Relaxed structures from a DFT study of these cases:
- Re (P63/mmc)
- pseudomorphic Re on Rh(111)

They can include metastable forms and reference structures, such as a clean host or a free molecule. Learned potentials proposed many of the starting structures, and made any amorphous part.

Whole layers (ReRh8, net moment 0.4 μB), relaxed in r2SCAN+rVV10 with the first 2 atoms held:
9
Lattice="2.6787 0 0 1.3393 2.3198 0 0 0 37.3" pbc="T T F"
Rh 1.339 0.773 2
Rh 2.679 1.547 4.187
Rh 0 0 6.353
Rh 1.339 0.773 8.553
Rh 2.679 1.546 10.741
Rh 1.339 2.319 12.922
Rh 1.339 0.773 15.109
Rh 2.678 1.546 17.38
Re 1.339 2.319 19.489

Whole layers (ReRh8, net moment 0.4 μB), relaxed in r2SCAN+rVV10 with the first 2 atoms held:
9
Lattice="2.6787 0 0 1.3393 2.3198 0 0 0 37.3" pbc="T T F"
Rh 1.339 0.773 2
Rh 2.679 1.547 4.187
Rh 0 0 6.352
Rh 1.339 0.773 8.55
Rh 2.679 1.546 10.738
Rh 0 0 12.917
Rh 1.34 0.773 15.106
Rh 2.679 1.546 17.348
Re 1.34 0.773 19.444

Whole layers (ReRh8), relaxed in PBEsol with the first 2 atoms held:
9
Lattice="2.673 0 0 1.3365 2.3149 0 0 0 37.2213" pbc="T T F"
Rh 1.337 0.772 1.996
Rh 2.673 1.543 4.178
Rh 0 0 6.34
Rh 1.337 0.772 8.533
Rh 2.673 1.543 10.715
Rh 0 0 12.892
Rh 1.337 0.772 15.077
Rh 2.673 1.543 17.311
Re 1.337 0.771 19.407

Whole layers (ReRh8), relaxed in rev-vdW-DF2 with the first 2 atoms held:
9
Lattice="2.6953 0 0 1.3476 2.3342 0 0 0 37.5313" pbc="T T F"
Rh 1.348 0.778 2.012
Rh 2.695 1.556 4.213
Rh 0 0 6.393
Rh 1.347 0.778 8.603
Rh 2.695 1.556 10.804
Rh 0 0 12.999
Rh 1.347 0.778 15.202
Rh 2.695 1.556 17.456
Re 1.347 0.778 19.562

Whole layers (ReRh8), relaxed in RPBE with the first 2 atoms held:
9
Lattice="2.725 0 0 1.3625 2.36 0 0 0 37.946" pbc="T T F"
Rh 1.363 0.787 2.035
Rh 2.725 1.573 4.26
Rh 0 0 6.461
Rh 1.363 0.786 8.698
Rh 2.725 1.573 10.923
Rh 1.363 2.36 13.142
Rh 1.363 0.786 15.369
Rh 2.726 1.573 17.656
Re 1.363 0.786 19.767

Whole layers (Re2Rh8, net moment 0.3 μB), relaxed in r2SCAN+rVV10 with the first 2 atoms held:
10
Lattice="2.6787 0 0 1.3393 2.3198 0 0 0 37.3" pbc="T T F"
Rh 1.339 0.773 2
Rh 2.679 1.547 4.187
Rh 0 0 6.353
Rh 1.339 0.773 8.551
Rh 2.679 1.547 10.741
Rh 0 0 12.925
Rh 1.339 0.773 15.1
Rh 2.679 1.547 17.338
Re 1.339 0.773 19.538
Re 2.679 1.547 21.667

Whole layers (Re2Rh8, net moment 0.3 μB), relaxed in r2SCAN+rVV10 with the first 2 atoms held:
10
Lattice="2.6787 0 0 1.3393 2.3198 0 0 0 37.3" pbc="T T F"
Rh 1.339 0.773 2
Rh 2.679 1.547 4.187
Rh 2.678 0 6.354
Rh 1.339 0.773 8.552
Rh 2.678 1.547 10.741
Rh 2.678 0 12.926
Rh 1.338 0.773 15.106
Rh 2.678 1.547 17.323
Re 1.338 0.774 19.55
Re 2.677 0 21.726

Whole layers (Re2Rh8), relaxed in PBEsol with the first 2 atoms held:
10
Lattice="2.673 0 0 1.3365 2.3149 0 0 0 37.2213" pbc="T T F"
Rh 1.337 0.772 1.996
Rh 2.673 1.543 4.178
Rh 0 0 6.339
Rh 1.337 0.772 8.532
Rh 2.673 1.543 10.716
Rh 0 0 12.898
Rh 1.337 0.772 15.069
Rh 2.673 1.544 17.298
Re 1.336 0.772 19.495
Re 2.673 1.544 21.628

Whole layers (Re2Rh8), relaxed in rev-vdW-DF2 with the first 2 atoms held:
10
Lattice="2.6953 0 0 1.3476 2.3342 0 0 0 37.5313" pbc="T T F"
Rh 1.348 0.778 2.012
Rh 2.695 1.556 4.213
Rh 0 0 6.392
Rh 1.348 0.778 8.602
Rh 2.695 1.556 10.805
Rh 0 0 13.004
Rh 1.348 0.778 15.193
Rh 2.695 1.556 17.443
Re 1.348 0.778 19.653
Re 2.695 1.556 21.79

Whole layers (Re2Rh8), relaxed in RPBE with the first 2 atoms held:
10
Lattice="2.725 0 0 1.3625 2.36 0 0 0 37.946" pbc="T T F"
Rh 1.363 0.787 2.035
Rh 2.725 1.573 4.26
Rh 0 0 6.46
Rh 1.363 0.787 8.696
Rh 2.725 1.573 10.923
Rh 0 0 13.147
Rh 1.362 0.787 15.358
Rh 2.725 1.573 17.639
Re 1.362 0.787 19.865
Re 2.725 1.573 22.001

Whole layers (Re3Rh8, net moment 0.4 μB), relaxed in r2SCAN+rVV10 with the first 2 atoms held:
11
Lattice="2.6787 0 0 1.3393 2.3198 0 0 0 37.3" pbc="T T F"
Rh 1.339 0.773 2
Rh 2.679 1.547 4.187
Rh 2.678 0.001 6.355
Rh 1.338 0.774 8.553
Rh 2.677 1.548 10.742
Rh 2.676 0.002 12.927
Rh 1.336 0.776 15.111
Rh 2.674 1.55 17.357
Re 1.335 0.776 19.488
Re 2.674 1.549 21.783
Re 2.674 0.003 23.94

Whole layers (Re3Rh8, net moment 0.4 μB), relaxed in r2SCAN+rVV10 with the first 2 atoms held:
11
Lattice="2.6787 0 0 1.3393 2.3198 0 0 0 37.3" pbc="T T F"
Rh 1.339 0.773 2
Rh 2.679 1.547 4.187
Rh 0 0.001 6.355
Rh 1.34 0.774 8.552
Rh 2.679 1.547 10.741
Rh 0.001 0 12.925
Rh 1.34 0.773 15.109
Rh 2.68 1.546 17.353
Re 1.34 0.772 19.482
Re 2.679 1.545 21.79
Re 1.34 0.771 23.937

Whole layers (Re3Rh8), relaxed in PBEsol with the first 2 atoms held:
11
Lattice="2.673 0 0 1.3365 2.3149 0 0 0 37.2213" pbc="T T F"
Rh 1.337 0.772 1.996
Rh 2.673 1.543 4.178
Rh 2.669 0.002 6.34
Rh 1.328 0.775 8.532
Rh 2.661 1.549 10.716
Rh 2.658 0.006 12.897
Rh 1.32 0.778 15.077
Rh 2.655 1.55 17.314
Re 1.319 0.778 19.442
Re 2.655 1.549 21.736
Re 2.656 0.006 23.893

Whole layers (Re3Rh8), relaxed in rev-vdW-DF2 with the first 2 atoms held:
11
Lattice="2.6953 0 0 1.3476 2.3342 0 0 0 37.5313" pbc="T T F"
Rh 1.348 0.778 2.012
Rh 2.695 1.556 4.213
Rh 1.349 2.333 6.392
Rh 1.351 0.775 8.602
Rh 2.7 1.552 10.804
Rh 1.353 2.329 13.002
Rh 1.354 0.772 15.2
Rh 2.701 1.55 17.457
Re 1.353 0.772 19.596
Re 2.7 1.551 21.901
Re 1.352 2.329 24.066

Whole layers (Re3Rh8), relaxed in RPBE with the first 2 atoms held:
11
Lattice="2.725 0 0 1.3625 2.36 0 0 0 37.946" pbc="T T F"
Rh 1.363 0.787 2.035
Rh 2.725 1.573 4.26
Rh 2.725 0.001 6.461
Rh 1.361 0.788 8.697
Rh 2.724 1.575 10.923
Rh 2.724 0.002 13.146
Rh 1.361 0.789 15.367
Rh 2.724 1.576 17.655
Re 1.361 0.789 19.805
Re 2.724 1.576 22.123
Re 2.724 0.003 24.292

Whole layers (ReRh8, net moment 0.4 μB), relaxed in r2SCAN+rVV10 with the first 2 atoms held:
9
Lattice="2.6787 0 0 1.3393 2.3198 0 0 0 37.3" pbc="T T F"
Rh 1.339 0.773 2
Rh 2.679 1.547 4.187
Rh 0 0 6.353
Rh 1.339 0.773 8.553
Rh 2.679 1.546 10.732
Rh 0 0 12.916
Rh 1.339 0.773 15.172
Re 2.679 1.546 17.355
Rh 0 0 19.485

Whole layers (ReRh8, net moment 0.4 μB), relaxed in r2SCAN+rVV10 with the first 2 atoms held:
9
Lattice="2.6787 0 0 1.3393 2.3198 0 0 0 37.3" pbc="T T F"
Rh 1.339 0.773 2
Rh 2.679 1.547 4.187
Rh 0 0 6.353
Rh 1.34 0.773 8.552
Rh 2.679 1.546 10.731
Rh 1.34 2.319 12.915
Rh 1.34 0.773 15.182
Re 2.679 1.546 17.33
Rh 1.34 0.773 19.434

Whole layers (ReRh8), relaxed in PBEsol with the first 2 atoms held:
9
Lattice="2.673 0 0 1.3365 2.3149 0 0 0 37.2213" pbc="T T F"
Rh 1.337 0.772 1.996
Rh 2.673 1.543 4.178
Rh 2.673 0 6.34
Rh 1.336 0.772 8.533
Rh 2.672 1.544 10.708
Rh 2.672 0.001 12.886
Rh 1.335 0.772 15.147
Re 2.671 1.544 17.292
Rh 1.335 0.773 19.392

Whole layers (ReRh8), relaxed in rev-vdW-DF2 with the first 2 atoms held:
9
Lattice="2.6953 0 0 1.3476 2.3342 0 0 0 37.5313" pbc="T T F"
Rh 1.348 0.778 2.012
Rh 2.695 1.556 4.213
Rh 0 0 6.393
Rh 1.348 0.778 8.604
Rh 2.696 1.556 10.797
Rh 1.348 2.334 12.993
Rh 1.348 0.778 15.274
Re 2.696 1.556 17.431
Rh 1.348 0.778 19.544

Whole layers (ReRh8), relaxed in RPBE with the first 2 atoms held:
9
Lattice="2.725 0 0 1.3625 2.36 0 0 0 37.946" pbc="T T F"
Rh 1.363 0.787 2.035
Rh 2.725 1.573 4.26
Rh 1.364 2.359 6.461
Rh 1.364 0.786 8.698
Rh 2.728 1.572 10.915
Rh 1.365 2.359 13.135
Rh 1.365 0.785 15.448
Re 2.727 1.572 17.616
Rh 1.365 0.785 19.74
